Relaxed crystal structures

Ti4Ge3Si (P21/m), relaxed in r2SCAN:
{"group": "P2_1/m", "cell": {"a": 5.078, "b": 3.701, "c": 13.306, "beta": 90.22}, "sites": [["Ti", "2e", 0.1244, 0.25, 0.3367], ["Ti", "2e", 0.1334, 0.25, 0.8349], ["Ti", "2e", 0.3629, 0.25, 0.5926], ["Ti", "2e", 0.3672, 0.25, 0.0892], ["Ge", "2e", 0.6518, 0.25, 0.7735], ["Ge", "2e", 0.8376, 0.25, 0.5248], ["Ge", "2e", 0.8414, 0.25, 0.0261], ["Si", "2e", 0.6491, 0.25, 0.2731]]}
